Relaxed structures: In0.5625Al0.3125Ga0.125P/In0.125Ga0.875As0.9375P0.0625 on GaP0.625Sb0.375(001)

Each layer is strained to the substrate's lattice, and an alloy is one quasirandom cell.

Bulk In0.5625Al0.3125Ga0.125P, strained in its (001) plane (5 Al, 2 Ga, 9 In and 16 P atoms), relaxed in r2SCAN+rVV10:
32
Lattice="8.0441 0 0 0 8.0441 0 0 0 11.3845" pbc="T T T"
In 4.077 0.023 0.741
In 7.982 0.025 0.739
Ga 4.075 4.006 0.741
In 7.989 4.001 0.737
P 2.117 4.008 2.048
P 2.007 0.006 2.162
P 5.923 4.024 2.247
P 6.028 0.004 2.363
In 2.046 2.044 3.611
Ga 5.993 2.047 3.615
In 2.05 5.993 3.614
Al 5.999 6.005 3.62
P 7.944 2.121 4.955
P 7.936 5.922 4.98
P 4.119 2.011 5.071
P 4.137 6.032 5.096
Al 4.072 0.015 6.386
In 7.989 0.015 6.376
Al 4.07 4.006 6.377
Al 7.993 4.005 6.368
P 2.009 4.016 7.59
P 6.031 3.92 7.735
P 2.118 8.043 7.707
P 5.916 0.1 7.853
In 2.049 2.047 9.196
Al 6.001 2.048 9.205
In 2.054 5.991 9.189
In 6.002 5.996 9.195
P 7.938 2.013 10.555
P 8.042 6.035 10.645
P 4.136 2.125 10.673
P 4.039 5.926 10.762

Bulk In0.125Ga0.875As0.9375P0.0625, strained in its (001) plane (15 As, 14 Ga, 2 In and 1 P atoms), relaxed in r2SCAN+rVV10:
32
Lattice="8.0441 0 0 0 8.0441 0 0 0 11.3948" pbc="T T T"
Ga 4.009 3.99 0.65
Ga 4.007 0.03 0.652
Ga 0.02 4.035 0.685
Ga 0.016 8.032 0.688
As 6.016 4.102 2.017
As 6.024 7.962 2.041
As 2.021 0.009 2.123
As 2.037 4.014 2.1
Ga 2.033 2.027 3.54
In 6.014 2.023 3.539
Ga 2.034 6.018 3.524
Ga 6.006 6.016 3.517
As 8.04 5.942 4.897
As 0.094 2.103 4.985
As 4.021 6.033 4.986
As 3.932 2.007 5.073
Ga 0.015 4.035 6.439
Ga 4.007 4.038 6.437
In 0.012 8.029 6.443
Ga 4.005 8.026 6.444
As 6.027 4.015 7.848
As 5.937 0.007 7.929
As 2.017 4.031 7.87
As 2.105 8.043 7.953
Ga 2.07 2.03 9.323
Ga 5.973 2.027 9.319
Ga 2.027 6.019 9.283
Ga 6.014 6.017 9.281
As 0 2.012 10.682
P 4.021 2.024 10.704
As 0.013 6.034 10.66
As 4.008 6.019 10.685

A superlattice of the two layers (6 Al, 23 As, 25 Ga, 17 In and 25 P atoms), relaxed in r2SCAN:
96
Lattice="8.0441 0 0 0 8.0441 0 0 0 34.1702" pbc="T T T"
Ga 4.04 4.055 0.723
In 8.012 4.065 0.746
In 4.046 8.015 0.756
In 8.008 8.003 0.761
P 2.119 4.075 2.075
P 5.913 4.042 2.213
P 2.006 8.005 2.209
P 6.024 8.04 2.346
In 2.045 2.056 3.578
Ga 5.991 2.053 3.587
Al 5.994 6.007 3.615
In 2.052 5.997 3.696
P 7.943 2.129 4.93
P 4.117 2.017 5.047
P 7.915 5.925 4.998
P 4.158 6.036 5.118
Al 4.074 0.028 6.379
In 7.984 0.03 6.371
Al 4.072 4.001 6.369
Al 7.988 4.001 6.362
P 2.01 4.016 7.576
P 2.119 0.003 7.696
P 6.029 3.916 7.723
P 5.912 0.107 7.848
In 2.056 2.051 9.185
Al 6 2.054 9.189
In 2.061 5.99 9.178
In 6 5.993 9.178
P 7.936 2.02 10.523
P 8.041 6.032 10.624
P 4.144 2.134 10.659
P 4.046 5.916 10.76
In 4.087 0.03 12.096
In 7.974 0.033 12.082
Ga 4.083 3.997 12.137
In 7.985 3.996 12.098
P 2.103 3.981 13.415
P 2.003 0.037 13.483
P 5.948 4.013 13.647
P 6.036 0.007 13.72
In 2.024 6.015 14.897
In 2.022 2.027 14.997
Ga 6.02 2.022 15.011
Al 6.019 6.021 14.985
P 7.977 6.015 16.34
P 4.116 2.004 16.426
P 7.949 2.024 16.406
P 4.09 6.039 16.359
Ga 4.039 4.045 17.666
Ga 8.023 4.044 17.69
Ga 4.042 8.02 17.7
Ga 8.026 8.017 17.669
As 2.028 4.025 19.07
As 6.014 4.115 19.065
As 6.042 7.943 19.091
As 2.005 8.039 19.096
Ga 2.03 2.027 20.505
Ga 2.02 6.015 20.514
In 6.013 2.021 20.556
Ga 6.017 6.013 20.563
As 0.008 5.939 21.92
As 0.107 2.103 21.977
As 4.007 6.031 21.984
As 3.916 2.005 22.061
Ga 0.024 4.025 23.442
Ga 4 4.033 23.43
In 0.017 8.034 23.445
Ga 3.995 8.025 23.437
As 6.027 4.009 24.835
As 5.931 0.006 24.917
As 2.018 4.024 24.87
As 2.107 8.041 24.953
Ga 2.072 2.026 26.315
Ga 5.971 2.023 26.309
Ga 2.029 6.014 26.275
Ga 6.014 6.013 26.27
As 0.015 6.038 27.647
As 0.003 2.003 27.666
P 4.019 2.028 27.689
As 4.008 6.008 27.675
Ga 4.005 0.031 29.013
Ga 0.024 4.03 29.049
Ga 4.003 3.983 29.047
Ga 0.025 8.033 29.081
As 6.033 4.091 30.382
As 6.009 7.969 30.399
As 2.045 0.012 30.507
As 2.016 4.008 30.491
Ga 2.033 2.023 31.943
In 6.02 2.019 31.911
Ga 2.041 6.02 31.907
Ga 6.004 6.018 31.854
As 8.018 6.039 33.23
As 4.05 5.951 33.334
As 0.085 2.006 33.375
As 3.95 2.097 33.451
